Relaxed crystal structures

Y2Hf3N4 (P-3m1), relaxed in r2SCAN:
{"group": "P-3m1", "cell": {"a": 3.297, "c": 13.483}, "sites": [["Y", "2d", "1/3", "2/3", 0.2055], ["Hf", "1a", 0, 0, 0], ["Hf", "2d", "1/3", "2/3", 0.5965], ["N", "2c", 0, 0, 0.314], ["N", "2d", "1/3", "2/3", 0.9098]]}

Pr3Nd2N4 (P-3m1), relaxed in r2SCAN:
{"group": "P-3m1", "cell": {"a": 3.683, "c": 15.322}, "sites": [["Pr", "1a", 0, 0, 0], ["Pr", "2d", "1/3", "2/3", 0.3808], ["Nd", "2d", "1/3", "2/3", 0.8104], ["N", "2c", 0, 0, 0.2991], ["N", "2d", "1/3", "2/3", 0.1014]]}

Pr2N (P-3m1), relaxed in r2SCAN:
{"group": "P-3m1", "cell": {"a": 3.725, "c": 6.354}, "sites": [["Pr", "2d", "1/3", "2/3", 0.2191], ["N", "1a", 0, 0, 0]]}

Y5N4 (P-3m1), relaxed in r2SCAN:
{"group": "P-3m1", "cell": {"a": 3.48, "c": 14.397}, "sites": [["Y", "1a", 0, 0, 0], ["Y", "2d", "1/3", "2/3", 0.3858], ["Y", "2d", "1/3", "2/3", 0.8073], ["N", "2c", 0, 0, 0.2978], ["N", "2d", "1/3", "2/3", 0.0991]]}

Y5N4 (P-3m1), relaxed in LDA:
{"group": "P-3m1", "cell": {"a": 3.422, "c": 14.181}, "sites": [["Y", "1a", 0, 0, 0], ["Y", "2d", "1/3", "2/3", 0.3836], ["Y", "2d", "1/3", "2/3", 0.8091], ["N", "2c", 0, 0, 0.2999], ["N", "2d", "1/3", "2/3", 0.0996]]}
